Relaxed surfaces of LiLa2Mg3 (R-3m)

Miller indices refer to the conventional cell with roughly a = 6.2 Å, c = 15.2 Å. A slab's termination, or an adsorbate's site, needn't be the most stable one. Unless it was free, the lattice is the bulk crystal's, which may come from another functional.

A (0001) slab (12 La, 6 Li and 18 Mg atoms), relaxed in r2SCAN:
36
Lattice="6.2415 0 0 0 10.8107 0 0 0 30.5113" pbc="T T F"
Li 0 10.804 7.892
La 3.121 1.857 8.922
La 0 7.163 8.915
Mg 0 1.832 10.322
Mg 1.572 9.896 10.293
Mg 4.67 9.896 10.293
Mg 1.558 4.513 10.422
Mg 4.684 4.513 10.422
Mg 3.121 7.186 10.378
La 3.121 1.775 12.076
La 0 7.237 12.079
Li 0 3.591 12.818
Li 3.121 9.019 12.778
La 0 0.027 13.458
La 3.121 5.379 13.541
Mg 1.559 8.118 15.237
Mg 4.683 8.118 15.237
Mg 3.121 0 15.256
Mg 1.559 2.693 15.274
Mg 4.683 2.693 15.274
Mg 0 5.405 15.256
La 3.121 5.432 16.97
La 0 10.784 17.054
Li 3.121 1.792 17.734
Li 0 7.22 17.693
La 0 3.573 18.433
La 3.121 9.036 18.435
Mg 3.121 3.625 20.133
Mg 1.558 6.298 20.09
Mg 4.684 6.298 20.09
Mg 1.572 0.915 20.218
Mg 4.67 0.915 20.218
Mg 0 8.979 20.189
La 0 3.648 21.596
La 3.121 8.954 21.589
Li 0 0.007 22.62

A (0001) slab (6 La, 3 Li and 9 Mg atoms), relaxed in r2SCAN with the first 6 atoms held:
18
Lattice="6.2415 0 0 -3.1208 5.4053 0 0 0 29.8323" pbc="T T F"
Li 0 3.604 12.777
La 0 0 13.456
Mg 3.121 0 15.256
Mg -1.56 2.703 15.256
Mg 1.56 2.703 15.256
La 0 0 17.055
Li 0 0 7.898
La 3.121 1.802 8.898
Mg 0 1.808 10.332
Mg -1.555 4.502 10.332
Mg 1.555 4.502 10.332
La 3.121 1.802 12.065
Li 3.121 1.802 17.703
La 0 3.604 18.413
Mg 1.572 0.908 20.164
Mg 4.669 0.908 20.164
Mg 3.121 3.59 20.164
La 0 3.604 21.573

A (10-11) slab (6 La, 3 Li and 9 Mg atoms), relaxed in r2SCAN with the first 6 atoms held:
18
Lattice="6.1285 0 0 -2.9501 5.3717 0 0 0 28.9551" pbc="T T F"
La -1.38 4.443 12.9
Mg 1.703 2.618 13.515
La 4.787 0.794 14.13
Mg 1.703 0.805 16.055
Li 0.228 3.491 16.055
Mg 3.292 3.491 16.055
La 1.645 2.653 7.996
Mg 4.694 0.849 8.383
La -1.344 4.421 9.069
Mg 0.125 1.735 10.966
Li 3.202 1.732 10.974
Mg 1.718 4.427 10.966
La 4.75 0.815 18.121
Mg -1.262 4.373 18.592
La 1.843 2.535 19.136
Mg -1.221 2.558 21.036
Mg 0.348 5.211 21.036
Li -2.713 5.231 21.229

A (01-15) slab (20 La, 10 Li and 30 Mg atoms), relaxed in r2SCAN:
60
Lattice="6.2415 0 0 0 20.5653 0 0 0 28.6691" pbc="T T F"
Mg 3.121 3.678 7.954
Mg 1.55 1.217 9.141
Mg 4.692 1.217 9.141
Li 3.121 6.44 9.074
La 0 8.437 9.088
Li 0 16.582 9.119
La 3.121 18.65 9.091
Mg 1.567 11.566 9.292
Mg 4.675 11.566 9.292
La 0 4.483 9.519
La 3.121 14.776 9.716
Mg 0 19.446 10.435
Mg 3.121 9.208 10.486
La 3.121 3.633 11.217
La 0 13.847 11.484
Li 0 1.672 11.683
Mg 1.553 6.822 11.715
Mg 4.688 6.822 11.715
Mg 1.54 17.068 11.744
Mg 4.701 17.068 11.744
Li 3.121 11.974 11.833
La 3.121 20.21 11.875
La 0 10.014 12.012
Mg 0 4.408 12.997
Mg 3.121 14.667 13.14
La 3.121 9.067 14.081
La 0 19.363 14.083
Mg 1.575 2.032 14.233
Mg 4.667 2.032 14.233
Li 0 7.169 14.335
Li 3.121 17.452 14.335
Mg 1.575 12.307 14.436
Mg 4.667 12.307 14.436
La 3.121 5.271 14.588
La 0 15.541 14.586
Mg 3.121 20.237 15.529
Mg 0 9.93 15.672
La 0 4.324 16.657
Li 3.121 2.365 16.837
La 3.121 14.694 16.794
Mg 1.54 17.836 16.925
Mg 4.701 17.836 16.925
Mg 1.553 7.517 16.954
Mg 4.688 7.517 16.954
Li 0 12.667 16.986
La 0 0.491 17.185
La 3.121 10.705 17.452
Mg 3.121 5.131 18.184
Mg 0 15.458 18.234
La 3.121 20.128 18.954
La 0 9.856 19.15
Mg 1.567 2.772 19.377
Mg 4.675 2.772 19.377
Mg 1.55 13.122 19.528
Mg 4.692 13.122 19.528
La 0 5.901 19.581
Li 3.121 7.898 19.595
La 3.121 16.254 19.578
Li 0 18.321 19.551
Mg 3.121 10.661 20.715

A (02-21) slab (20 La, 10 Li and 30 Mg atoms), relaxed in r2SCAN:
60
Lattice="6.2415 0 0 0 20.1532 0 0 0 28.9356" pbc="T T F"
Li 0 20.138 7.787
La 0 5.651 9.128
La 3.121 15.546 9.097
Mg 1.56 2.382 9.189
Mg 4.681 2.382 9.189
Mg 3.121 7.481 9.182
Mg 1.556 12.345 9.249
Mg 4.686 12.345 9.249
Mg 0 17.407 9.151
La 0 9.063 9.41
La 3.121 19.162 9.577
Li 3.121 4.609 10.477
Li 0 14.611 10.511
La 0 0.011 11.239
La 3.121 10.168 11.553
Mg 3.121 1.763 11.772
Mg 1.552 6.943 11.846
Mg 4.69 6.943 11.846
Mg 0 11.796 11.832
Mg 1.56 16.915 11.831
Mg 4.681 16.915 11.831
La 3.121 13.624 12.111
La 0 3.573 12.151
Li 3.121 19.193 13.128
Li 0 9.129 13.189
La 3.121 4.606 13.967
La 0 14.619 14.088
Mg 1.563 1.298 14.404
Mg 4.679 1.298 14.404
Mg 0 6.349 14.468
Mg 1.563 11.401 14.531
Mg 4.679 11.401 14.531
Mg 3.121 16.426 14.468
La 0 18.233 14.847
La 3.121 8.093 14.969
Li 0 3.57 15.747
Li 3.121 13.658 15.808
La 0 9.125 16.784
La 3.121 19.228 16.824
Mg 0 0.903 17.104
Mg 1.552 5.755 17.089
Mg 4.69 5.755 17.089
Mg 1.56 15.936 17.105
Mg 4.681 15.936 17.105
Mg 3.121 10.936 17.164
La 3.121 2.531 17.382
La 0 12.688 17.697
Li 0 18.241 18.425
Li 3.121 8.09 18.459
La 3.121 13.69 19.358
La 0 3.636 19.525
Mg 1.556 0.353 19.686
Mg 4.686 0.353 19.686
Mg 1.56 10.316 19.747
Mg 4.681 10.316 19.747
Mg 3.121 5.217 19.754
La 0 7.048 19.808
Mg 0 15.444 19.785
La 3.121 17.305 19.839
Li 0 12.714 21.149

A (11-23) slab (20 La, 10 Li and 30 Mg atoms), relaxed in r2SCAN:
60
Lattice="10.7458 0 0 3.365 11.786 0 0 0 28.8449" pbc="T T F"
Mg 4.246 6.696 8.017
Li 5.353 1.533 9.075
La 9.727 5.006 9.099
Li 7.055 7.456 9.099
La 11.434 10.849 9.091
Mg 10.701 1.564 9.183
Mg 6.198 4.538 9.231
Mg 12.36 7.444 9.199
Mg 7.891 10.451 9.261
La 4.294 10.029 9.533
La 2.529 3.97 9.604
Mg 7.95 2.337 10.467
Mg 9.65 8.218 10.484
La 4.28 6.592 11.259
La 2.575 0.645 11.356
Mg 5.206 3.105 11.746
Mg 9.815 0.153 11.82
Li 10.629 3.105 11.826
Mg 6.893 9.013 11.752
Li 12.324 8.995 11.815
Mg 11.488 6.047 11.851
La 9.612 11.491 12.123
La 7.953 5.555 12.167
Mg 2.539 3.877 13.111
Mg 4.216 9.778 13.1
La 7.861 2.201 13.989
La 9.536 8.144 13.978
Mg 4.336 1.711 14.422
Li 5.188 4.652 14.414
Mg 10.557 4.661 14.445
Mg 6.019 7.604 14.422
Mg 12.226 10.548 14.4
Li 6.85 10.556 14.431
La 0.812 1.222 14.856
La 2.502 7.065 14.867
Mg 7.822 5.431 15.745
Mg 9.498 11.331 15.734
La 2.426 3.717 16.722
La 4.085 9.654 16.678
Li 8.79 0.318 17.019
Mg 9.603 3.27 17.025
Li 10.459 6.213 17.03
Mg 11.296 9.162 16.994
Mg 3.467 0.317 17.099
Mg 5.145 6.195 17.093
La 6.098 2.777 17.489
La 7.758 8.616 17.586
Mg 0.723 1.086 18.378
Mg 2.388 6.99 18.361
La 9.509 11.239 19.241
La 7.744 5.18 19.311
Mg 4.147 4.758 19.584
Mg 10.423 7.765 19.646
Mg 5.84 10.67 19.614
Mg 8.718 1.859 19.662
Li 4.983 7.753 19.746
La 13.056 10.203 19.746
Li 3.32 1.89 19.769
La 11.35 4.36 19.754
Mg 7.792 8.512 20.828

A (10-17) slab (24 La, 12 Li and 36 Mg atoms), relaxed in r2SCAN:
72
Lattice="6.2415 0 0 0 27.1032 0 0 0 27.5034" pbc="T T F"
Mg 3.121 2.839 8.114
La 0 10.753 8.44
La 3.121 24.306 8.45
Li 0 6.914 8.753
Li 3.121 20.483 8.813
Mg 1.572 0.259 8.88
Mg 4.67 0.259 8.88
Mg 1.546 13.81 8.938
Mg 4.696 13.81 8.938
La 0 3.359 9.716
Mg 3.121 11.255 9.824
La 3.121 16.884 9.849
Mg 0 24.829 9.84
La 3.121 5.531 10.321
La 0 19.127 10.302
Mg 1.555 8.725 10.735
Mg 4.686 8.725 10.735
Li 0 15.583 10.8
Mg 1.556 22.284 10.762
Mg 4.686 22.284 10.762
Li 3.121 1.995 10.892
La 0 11.835 11.374
La 3.121 25.371 11.361
Mg 0 6.231 11.78
Mg 3.121 19.779 11.779
La 0 0.658 12.009
La 3.121 14.22 11.976
Li 3.121 10.456 12.727
Li 0 24.018 12.74
Mg 1.562 3.717 12.888
Mg 4.679 3.717 12.888
Mg 1.54 17.267 12.878
Mg 4.701 17.267 12.878
La 3.121 6.929 13.353
La 0 20.448 13.36
Mg 0 14.733 13.708
Mg 3.121 1.177 13.796
La 0 8.981 14.15
La 3.121 22.566 14.144
Mg 1.559 12.193 14.615
Mg 4.683 12.193 14.615
Mg 1.581 25.747 14.626
Mg 4.661 25.747 14.626
Li 0 5.454 14.776
Li 3.121 18.996 14.763
La 0 1.691 15.527
La 3.121 15.252 15.494
Mg 3.121 9.679 15.724
Mg 0 23.235 15.725
La 3.121 4.075 16.129
La 0 17.643 16.143
Li 0 13.915 16.612
Li 3.121 0.327 16.703
Mg 1.565 20.73 16.741
Mg 4.677 20.73 16.741
Mg 1.565 7.186 16.769
Mg 4.676 7.186 16.769
La 0 10.38 17.183
La 3.121 23.886 17.202
Mg 0 4.656 17.679
Mg 3.121 18.185 17.663
La 0 26.129 17.655
La 3.121 12.552 17.788
Mg 1.575 2.1 18.565
Mg 4.666 2.1 18.565
Mg 1.549 15.651 18.623
Mg 4.692 15.651 18.623
Li 0 22.53 18.69
Li 3.121 8.996 18.751
La 3.121 5.157 19.063
La 0 18.707 19.053
Mg 0 13.072 19.39

A (10-14) slab (10 La, 5 Li and 15 Mg atoms), relaxed in r2SCAN with the first 12 atoms held:
30
Lattice="6.2415 0 0 0 8.7473 0 0 0 29.4733" pbc="T T F"
La 3.121 0.94 12.366
Mg 1.56 6.441 12.415
Mg 4.681 6.441 12.415
La 0 3.194 12.464
Mg 3.121 4.214 13.946
Li 0 8.587 13.946
La 0 5.234 15.429
Mg 1.56 1.987 15.478
Mg 4.681 1.987 15.478
La 3.121 7.488 15.527
Li 3.121 4.134 17.01
Mg 0 8.507 17.01
Li 0 0.03 7.712
Mg 3.121 4.495 8.028
Mg 1.572 2.172 9.399
Mg 4.67 2.172 9.399
La 0 5.412 9.403
La 3.121 7.671 9.537
Mg 0 8.674 10.827
Li 3.121 4.319 10.939
La 3.121 0.699 18.534
Mg 1.536 6.271 18.506
Mg 4.705 6.271 18.506
La 0 3.087 18.614
Mg 3.121 4.083 20.105
Li 0 8.363 20.092
La 3.121 7.392 21.297
Mg 1.557 1.809 21.442
Mg 4.684 1.809 21.442
La 0 4.967 21.377

A (01-12) slab (16 La, 8 Li and 24 Mg atoms), relaxed in r2SCAN:
48
Lattice="6.1285 0 0 0 12.4831 0 0 0 33.1286" pbc="T T F"
Li 6.086 0 7.885
Mg 2.904 0 8.08
La 1.593 3.236 9.15
La 1.593 9.247 9.15
Mg 4.635 1.619 10.004
Mg 4.65 4.741 10.012
Mg 4.65 7.742 10.012
Mg 4.635 10.864 10.004
La 1.509 0 11.043
La 1.569 6.242 11.084
Mg 0.099 3.134 12.223
Li 3.158 3.136 12.203
Mg 0.099 9.349 12.223
Li 3.158 9.347 12.203
La 4.763 0 13.218
La 4.735 6.242 13.232
Mg 1.694 1.551 14.345
Mg 1.694 10.933 14.345
Mg 1.674 4.687 14.371
Mg 1.674 7.796 14.371
La 4.734 3.149 15.577
La 4.734 9.334 15.577
Mg 3.314 0 16.542
Li 0.239 0 16.564
Li 0.217 6.242 16.565
Mg 3.271 6.242 16.586
La 1.85 3.092 17.551
La 1.85 9.391 17.551
Mg 4.91 1.554 18.758
Mg 4.891 4.691 18.784
Mg 4.891 7.792 18.784
Mg 4.91 10.929 18.758
La 1.85 0 19.896
La 1.822 6.242 19.911
Mg 0.357 3.107 20.906
Li 3.427 3.105 20.925
Mg 0.357 9.376 20.906
Li 3.427 9.378 20.925
La 5.015 0 22.045
La 5.076 6.242 22.085
Mg 1.935 1.501 23.117
Mg 1.95 4.622 23.125
Mg 1.95 7.861 23.125
Mg 1.935 10.982 23.117
La 4.992 3.005 23.978
La 4.992 9.478 23.978
Mg 3.681 6.242 25.049
Li 0.499 6.242 25.244

A (20-25) slab (12 La, 6 Li and 18 Mg atoms), relaxed in r2SCAN with the first 15 atoms held:
36
Lattice="6.2415 0 0 -3.1208 13.3959 0 0 0 27.6413" pbc="T T F"
Mg 1.56 3.685 11.82
Mg 4.681 3.685 11.82
Mg 0 10.383 11.82
La 3.121 0.536 12.61
Li 3.121 6.126 12.821
La 3.121 11.715 13.031
Mg 0 1.868 13.821
Mg -1.56 8.566 13.821
Mg 1.56 8.566 13.821
La 0 5.416 14.611
Li 0 11.006 14.821
La 3.121 3.2 15.031
Mg 1.56 0.05 15.821
Mg 4.681 0.05 15.821
Mg 3.121 6.748 15.821
Mg -1.587 7.256 7.943
Mg 1.586 7.255 7.942
Li 0.001 9.839 8.694
La -0.001 4.204 8.761
La 3.121 1.887 9.344
Mg 3.12 5.417 9.788
Mg -1.567 12.215 9.938
Mg 1.568 12.215 9.938
La 3.12 9.026 10.644
Li 0 1.272 10.809
La 0.001 6.901 10.85
La 3.121 10.309 16.513
Li 0 2.437 16.742
La -0.001 8.088 16.939
Mg 1.557 4.924 17.78
Mg 4.685 4.924 17.779
Mg 0 11.552 17.853
La 3.122 1.722 18.475
La 3.121 12.734 18.838
Li 3.12 7.648 18.927
Mg 0.001 2.841 19.543
